Relaxed structures: P-3m1 TiSe2(0001) on P63/mmc Ti2AlN(0001)

9 cells of TiSe2(0001) on 13 of Ti2AlN(0001), with [2-1-10] along [7-5-20]; the film is strained by +0.8% and +0.8% in the plane and −0.1% along its normal. The learned potential PET-MAD placed the film on the substrate, for up to three pairs of terminations. DFT then relaxed up to 6 Å on each side of the interface, with the rest of the substrate held and the rest of the film rigid, and the same atoms of each slab alone.

The interface (26 Al, 26 N, 36 Se and 70 Ti atoms), relaxed in r2SCAN+rVV10:
158
Lattice="-2.9751 10.3062 0 -7.4378 -7.7296 0 0 0 35.84" pbc="T T F"
Al -7.437 -6.015 6.71
Al -5.949 -3.438 6.71
Al -7.437 -0.862 6.71
Al -4.462 -0.862 6.71
Al -1.486 -0.862 6.71
Al -8.924 1.715 6.71
Al -5.949 1.715 6.71
Al -2.974 1.715 6.71
Al -7.437 4.291 6.71
Al -4.462 4.291 6.71
Al -1.486 4.291 6.71
Al -5.949 6.868 6.71
Al -2.974 6.868 6.71
Ti -7.438 -4.295 8.938
Ti -4.463 -4.295 8.938
Ti -8.926 -1.719 8.938
Ti -5.951 -1.719 8.938
Ti -2.975 -1.719 8.938
Ti -7.438 0.858 8.938
Ti -4.463 0.858 8.938
Ti -1.488 0.858 8.938
Ti -8.926 3.434 8.938
Ti -5.951 3.434 8.938
Ti -2.975 3.434 8.938
Ti -4.463 6.011 8.938
Ti -2.975 8.588 8.938
N -5.951 -5.152 10.109
N -7.439 -2.576 10.109
N -4.464 -2.576 10.109
N -8.927 0.001 10.109
N -5.951 0.001 10.109
N -2.976 0.001 10.109
N -0.001 0.001 10.109
N -7.439 2.577 10.109
N -4.464 2.577 10.109
N -1.489 2.577 10.109
N -5.951 5.154 10.109
N -2.976 5.154 10.109
N -4.464 7.73 10.109
Ti -7.439 -6.012 11.271
Ti -5.951 -3.435 11.271
Ti -7.439 -0.859 11.271
Ti -4.464 -0.859 11.271
Ti -1.488 -0.859 11.271
Ti -8.926 1.718 11.271
Ti -5.951 1.718 11.271
Ti -2.976 1.718 11.271
Ti -7.439 4.294 11.271
Ti -4.464 4.294 11.271
Ti -1.488 4.294 11.271
Ti -5.951 6.871 11.271
Ti -2.976 6.871 11.271
Al -7.438 -4.294 13.477
Al -4.463 -4.294 13.477
Al -8.925 -1.718 13.477
Al -5.95 -1.718 13.477
Al -2.975 -1.718 13.477
Al -7.438 0.859 13.477
Al -4.463 0.859 13.477
Al -1.488 0.859 13.477
Al -8.925 3.435 13.477
Al -5.95 3.435 13.477
Al -2.975 3.435 13.477
Al -4.463 6.012 13.477
Al -2.975 8.589 13.477
Ti -7.43 -6.02 15.671
Ti -5.942 -3.425 15.669
Ti -1.476 -0.864 15.748
Ti -7.442 -0.848 15.7
Ti -4.445 -0.833 15.722
Ti -8.912 1.695 15.723
Ti -5.948 1.72 15.741
Ti -2.979 1.713 15.702
Ti -7.424 4.296 15.704
Ti -4.488 4.298 15.723
Ti -1.498 4.295 15.668
Ti -5.947 6.883 15.749
Ti -2.985 6.868 15.751
N -5.935 -5.144 16.839
N -7.449 -2.571 16.833
N -1.48 2.56 16.838
N -4.448 -2.536 16.863
N -8.941 -0.034 16.902
N -5.941 0.011 16.893
N -2.932 0.001 16.9
N -10.381 2.547 16.867
N -7.429 2.567 16.898
N -4.471 2.576 16.897
N -3.011 5.143 16.864
N -5.967 5.186 16.903
N -4.458 7.73 16.924
Ti -7.434 -4.295 17.91
Ti -4.507 -4.231 18.008
Ti -8.948 -1.794 18.003
Ti -5.949 -1.714 17.951
Ti -1.407 0.865 18.008
Ti -8.916 3.434 17.958
Ti -2.972 3.428 17.954
Ti -2.95 -1.682 18.15
Ti -7.436 0.823 18.053
Ti -4.426 0.87 18.062
Ti -5.974 3.453 18.058
Ti -4.498 6.006 18.147
Ti -2.946 8.551 18.152
Se -5.953 1.712 19.985
Se -4.852 -1.922 20.172
Se -8.389 -0.725 20.182
Se -2.63 0.814 20.185
Se -9.648 2.572 20.175
Se -3.366 4.473 20.171
Se -6.854 5.026 20.182
Se -4.466 7.716 20.166
Se -7.446 -4.308 20.351
Ti -6.362 -0.558 21.799
Ti -3.797 2.501 21.799
Ti -7.715 3.19 21.809
Ti -5.437 -3.838 21.858
Ti -8.854 -2.792 21.857
Ti -3.025 -1.264 21.86
Ti -0.611 1.454 21.866
Ti -4.853 5.721 21.853
Ti -2.538 8.381 21.86
Se -4.467 0.352 23.142
Se -7.866 1.089 23.15
Se -5.534 3.671 23.15
Se -3.447 -3.232 23.314
Se -1.074 -0.578 23.311
Se -2.94 6.346 23.314
Se -6.029 -5.768 23.378
Se -6.885 -2.345 23.374
Se -1.985 2.929 23.377
Se -7.444 -4.302 26.309
Se -4.965 -1.726 26.309
Se -8.436 -0.867 26.309
Se -2.486 0.851 26.309
Se -5.957 1.71 26.309
Se -9.428 2.569 26.309
Se -3.478 4.286 26.309
Se -6.949 5.145 26.309
Se -4.469 7.722 26.309
Ti -5.467 -3.742 27.819
Ti -2.987 -1.166 27.819
Ti -6.458 -0.307 27.819
Ti -0.508 1.411 27.819
Ti -3.979 2.27 27.819
Ti -7.45 3.129 27.819
Ti -1.5 4.846 27.819
Ti -4.971 5.705 27.819
Ti -2.492 8.282 27.819
Se -5.956 -5.736 29.325
Se -3.477 -3.16 29.325
Se -6.948 -2.301 29.325
Se -0.998 -0.583 29.325
Se -4.469 0.275 29.325
Se -7.94 1.134 29.325
Se -1.99 2.852 29.325
Se -5.46 3.711 29.325
Se -2.981 6.287 29.325

The strained slab of P-3m1 TiSe2(0001) alone (36 Se and 18 Ti atoms), relaxed in r2SCAN+rVV10:
54
Lattice="-2.9751 10.3062 0 -7.4378 -7.7296 0 0 0 22.4" pbc="T T F"
Se -7.438 -4.311 6.592
Se -4.96 -1.734 6.592
Se -8.43 -0.875 6.592
Se -2.48 0.842 6.591
Se -5.951 1.702 6.592
Se -9.421 2.56 6.592
Se -3.471 4.278 6.591
Se -6.942 5.137 6.591
Se -4.463 7.713 6.591
Ti -5.46 -3.739 8.101
Ti -2.979 -1.163 8.101
Ti -6.453 -0.306 8.102
Ti -0.498 1.416 8.1
Ti -3.972 2.27 8.101
Ti -7.442 3.13 8.103
Ti -1.497 4.85 8.103
Ti -4.967 5.707 8.1
Ti -2.485 8.285 8.102
Se -5.951 -5.739 9.607
Se -3.471 -3.162 9.607
Se -6.941 -2.303 9.608
Se -0.992 -0.586 9.607
Se -4.462 0.274 9.608
Se -7.934 1.132 9.608
Se -1.984 2.85 9.607
Se -5.455 3.709 9.607
Se -2.975 6.285 9.608
Se -7.434 -4.306 12.668
Se -4.955 -1.729 12.668
Se -8.425 -0.87 12.668
Se -2.475 0.847 12.668
Se -5.946 1.706 12.668
Se -9.417 2.565 12.668
Se -3.467 4.283 12.668
Se -6.938 5.141 12.668
Se -4.459 7.718 12.668
Ti -5.456 -3.746 14.178
Ti -2.977 -1.169 14.178
Ti -6.448 -0.31 14.178
Ti -0.497 1.407 14.178
Ti -3.968 2.266 14.178
Ti -7.439 3.125 14.178
Ti -1.489 4.843 14.178
Ti -4.96 5.702 14.178
Ti -2.481 8.278 14.178
Se -5.946 -5.74 15.684
Se -3.466 -3.163 15.684
Se -6.937 -2.305 15.684
Se -0.987 -0.587 15.684
Se -4.458 0.272 15.684
Se -7.929 1.131 15.684
Se -1.979 2.848 15.684
Se -5.45 3.707 15.684
Se -2.97 6.284 15.684
